Relaxed structures: Pm-3m ScPt(110) on Cc Ga2Se3(010)

6 cells of ScPt(110) on 2 of Ga2Se3(010), with [1-12] along [101]; the film is strained by −3.3% and −4.7% in the plane and +4.2% along its normal. The learned potential PET-MAD placed the film on the substrate, for up to three pairs of terminations. DFT then relaxed up to 6 Å on each side of the interface, with the rest of the substrate held and the rest of the film rigid, and the same atoms of each slab alone.

The interface (32 Ga, 30 Pt, 30 Sc and 48 Se atoms), relaxed in r2SCAN+rVV10:
140
Lattice="4.5158 6.3271 0 -8.7997 6.3271 0 0 0 48" pbc="T T F"
Se -4.457 5.337 7.185
Se 2.2 5.337 7.185
Se 0.116 2.292 7.338
Se -2.026 8.619 7.338
Ga -2.509 6.401 7.793
Ga 4.149 6.401 7.793
Se -5.508 8.562 9.17
Se 1.149 8.563 9.17
Ga -1.055 2.98 9.274
Ga -5.377 6.078 9.254
Ga 1.281 6.078 9.254
Ga -3.197 9.307 9.274
Se -1.085 5.409 9.459
Se -3.227 11.736 9.459
Ga -4.388 3.164 11.197
Ga -6.529 9.491 11.197
Se 0.042 2.112 11.287
Se -4.313 5.493 11.27
Se 2.345 5.493 11.27
Se -2.1 8.439 11.287
Se -5.435 8.437 13.131
Se 1.223 8.437 13.131
Ga -1.078 3.166 13.195
Se -7.608 5.497 13.151
Se -0.95 5.497 13.151
Ga -3.22 9.493 13.195
Se -4.448 5.426 15.013
Se 2.21 5.426 15.013
Ga -2.104 6.135 15.088
Ga -4.246 12.462 15.088
Se -0.048 2.263 15.235
Se -2.19 8.59 15.235
Ga -6.504 9.298 15.16
Ga 0.154 9.298 15.16
Se -3.208 2.333 17.097
Se -1.035 5.274 17.117
Ga -5.478 6.329 17.053
Ga 1.18 6.329 17.053
Se -5.35 8.66 17.097
Se -3.177 11.601 17.117
Se 0.121 2.333 18.983
Se -4.364 5.274 18.963
Se 2.294 5.274 18.963
Ga -2.149 6.329 19.027
Ga 4.509 6.329 19.027
Se -2.021 8.66 18.983
Se -5.519 8.59 20.845
Se 1.139 8.59 20.845
Ga -1.033 2.971 20.92
Ga -3.175 9.298 20.92
Ga -5.433 6.135 20.992
Ga 1.225 6.135 20.992
Se -1.119 5.426 21.067
Se -3.261 11.754 21.067
Se 0.036 2.11 22.95
Ga 2.251 3.166 22.885
Se -4.279 5.497 22.929
Se 2.379 5.497 22.929
Se -2.106 8.437 22.95
Ga 0.109 9.493 22.885
Se -7.545 5.467 24.694
Ga -1.083 3.226 24.845
Se -5.424 8.424 24.8
Se 1.228 8.451 24.807
Se -0.991 5.549 24.86
Ga -3.2 9.472 24.878
Ga -4.298 12.48 26.518
Se 2.147 5.484 26.607
Se -4.456 5.439 26.704
Ga 0.108 9.323 26.819
Ga -6.467 9.364 26.793
Se -0.021 2.282 26.856
Ga -2.094 6.078 26.875
Se -2.226 8.579 26.953
Se -3.361 11.878 28.636
Se -3.211 2.357 28.811
Se -5.472 8.584 28.885
Se -0.937 5.509 28.985
Ga -5.465 5.912 28.977
Ga 1.874 6.081 28.974
Sc -4.155 10.302 30.755
Sc 0.272 0.773 30.883
Sc -4.077 3.953 30.996
Sc 0.237 3.981 31.034
Sc 0.166 7.263 30.977
Sc -4.063 7.196 31.163
Pt 2.431 5.627 31.284
Pt -6.262 5.515 31.424
Pt -1.908 2.34 31.539
Pt -1.961 5.579 31.464
Pt -6.395 8.707 31.471
Pt -1.927 8.852 31.523
Pt -4.103 11.826 33.073
Pt 0.323 5.619 33.357
Pt 0.292 2.442 33.549
Pt -4.127 5.55 33.46
Sc 2.508 4.014 33.615
Pt -4.147 8.69 33.612
Pt 0.352 8.747 33.578
Sc -1.914 3.989 33.668
Sc -6.406 7.101 33.653
Sc 2.6 7.108 33.655
Sc -1.899 7.165 33.67
Sc -1.907 10.344 33.686
Sc 0.201 0.828 36.026
Pt -1.999 2.409 36.026
Sc -4.199 3.991 36.026
Sc 0.24 3.991 36.026
Pt -6.398 5.573 36.026
Pt -1.96 5.573 36.026
Pt 2.479 5.573 36.026
Sc -4.16 7.155 36.026
Sc 0.279 7.155 36.026
Pt -6.36 8.736 36.026
Pt -1.921 8.736 36.026
Sc -4.121 10.318 36.026
Sc -1.982 3.99 38.383
Sc 2.457 3.99 38.383
Sc -6.382 7.154 38.383
Sc -1.943 7.154 38.383
Sc 2.495 7.154 38.383
Sc -1.904 10.317 38.383
Pt 0.217 2.41 38.477
Pt -4.182 5.573 38.477
Pt 0.256 5.573 38.477
Pt -4.144 8.737 38.477
Pt 0.295 8.737 38.477
Pt -4.105 11.9 38.477
Pt -2.006 2.41 40.563
Pt -6.406 5.573 40.563
Pt -1.967 5.573 40.563
Pt 2.471 5.573 40.563
Pt -6.367 8.737 40.563
Pt -1.929 8.737 40.563
Sc 0.197 0.83 40.902
Sc -4.203 3.993 40.902
Sc 0.235 3.993 40.902
Sc -4.164 7.157 40.902
Sc 0.274 7.157 40.902
Sc -4.126 10.32 40.902

The strained slab of Pm-3m ScPt(110) alone (30 Pt and 30 Sc atoms), relaxed in r2SCAN+rVV10:
60
Lattice="4.5158 6.3271 0 -8.7997 6.3271 0 0 0 23.04" pbc="T T F"
Sc 0.223 0.825 6.641
Sc -4.177 3.988 6.641
Sc 0.262 3.988 6.641
Sc -4.138 7.152 6.64
Sc 0.301 7.152 6.64
Sc -4.099 10.315 6.64
Pt -1.977 2.407 6.946
Pt -6.376 5.57 6.947
Pt -1.938 5.57 6.947
Pt 2.501 5.57 6.947
Pt -6.338 8.734 6.946
Pt -1.899 8.734 6.946
Pt 0.243 2.407 9.096
Sc -1.957 3.988 9.138
Sc 2.482 3.989 9.138
Pt -4.157 5.57 9.098
Pt 0.281 5.57 9.098
Sc -6.357 7.152 9.138
Sc -1.918 7.152 9.138
Sc 2.52 7.152 9.138
Pt -4.119 8.734 9.096
Pt 0.32 8.733 9.097
Sc -1.88 10.316 9.138
Pt -4.08 11.897 9.099
Sc 0.224 0.825 11.524
Pt -1.976 2.406 11.524
Sc -4.176 3.988 11.524
Sc 0.262 3.988 11.524
Pt -6.376 5.57 11.524
Pt -1.938 5.57 11.524
Pt 2.501 5.57 11.524
Sc -4.138 7.152 11.524
Sc 0.301 7.152 11.524
Pt -6.338 8.733 11.524
Pt -1.899 8.733 11.524
Sc -4.099 10.315 11.524
Sc -1.96 3.987 13.882
Sc 2.479 3.987 13.882
Sc -6.359 7.151 13.882
Sc -1.921 7.151 13.882
Sc 2.518 7.151 13.882
Sc -1.882 10.315 13.882
Pt 0.24 2.407 13.976
Pt -4.16 5.571 13.976
Pt 0.278 5.571 13.976
Pt -4.122 8.734 13.976
Pt 0.317 8.734 13.976
Pt -4.083 11.898 13.976
Pt -1.984 2.407 16.061
Pt -6.384 5.57 16.061
Pt -1.945 5.57 16.061
Pt 2.493 5.57 16.061
Pt -6.345 8.734 16.061
Pt -1.907 8.734 16.061
Sc 0.219 0.827 16.401
Sc -4.181 3.99 16.401
Sc 0.258 3.99 16.401
Sc -4.142 7.154 16.401
Sc 0.296 7.154 16.401
Sc -4.104 10.317 16.401
